Relaxed crystal structures

Ti5MoN6 (P63/mmc), relaxed in r2SCAN:
{"group": "P6_3/mmc", "cell": {"a": 2.968, "c": 30.083}, "sites": [["Ti", "2a", 0, 0, 0], ["Ti", "4f", "2/3", "1/3", 0.0824], ["Ti", "4f", "1/3", "2/3", 0.1617], ["Mo", "2b", 0, 0, 0.25], ["N", "4f", "1/3", "2/3", 0.0409], ["N", "4e", 0, 0, 0.123], ["N", "4f", "2/3", "1/3", 0.2063]]}

Ti5MoN6 (P-3m1), relaxed in r2SCAN:
{"group": "P-3m1", "cell": {"a": 2.989, "c": 14.834}, "sites": [["Mo", "1a", 0, 0, 0], ["Ti", "2d", "2/3", "1/3", 0.1707], ["Ti", "2d", "1/3", "2/3", 0.3354], ["Ti", "1b", 0, 0, 0.5], ["N", "2d", "1/3", "2/3", 0.0903], ["N", "2c", 0, 0, 0.2519], ["N", "2d", "2/3", "1/3", 0.4177]]}

GaTi4N3 (P63/mmc), relaxed in r2SCAN:
{"group": "P6_3/mmc", "cell": {"a": 2.988, "c": 23.089}, "sites": [["Ga", "2c", "1/3", "2/3", 0.25], ["Ti", "4e", 0, 0, 0.156], ["Ti", "4f", "1/3", "2/3", 0.0545], ["N", "2a", 0, 0, 0], ["N", "4f", "1/3", "2/3", 0.6066]]}

Ti5TaN6 (P63/mmc), relaxed in r2SCAN:
{"group": "P6_3/mmc", "cell": {"a": 2.989, "c": 29.99}, "sites": [["Ti", "2a", 0, 0, 0], ["Ti", "4f", "2/3", "1/3", 0.0821], ["Ti", "4f", "1/3", "2/3", 0.1617], ["Ta", "2b", 0, 0, 0.25], ["N", "4f", "1/3", "2/3", 0.0406], ["N", "4e", 0, 0, 0.1229], ["N", "4f", "2/3", "1/3", 0.205]]}
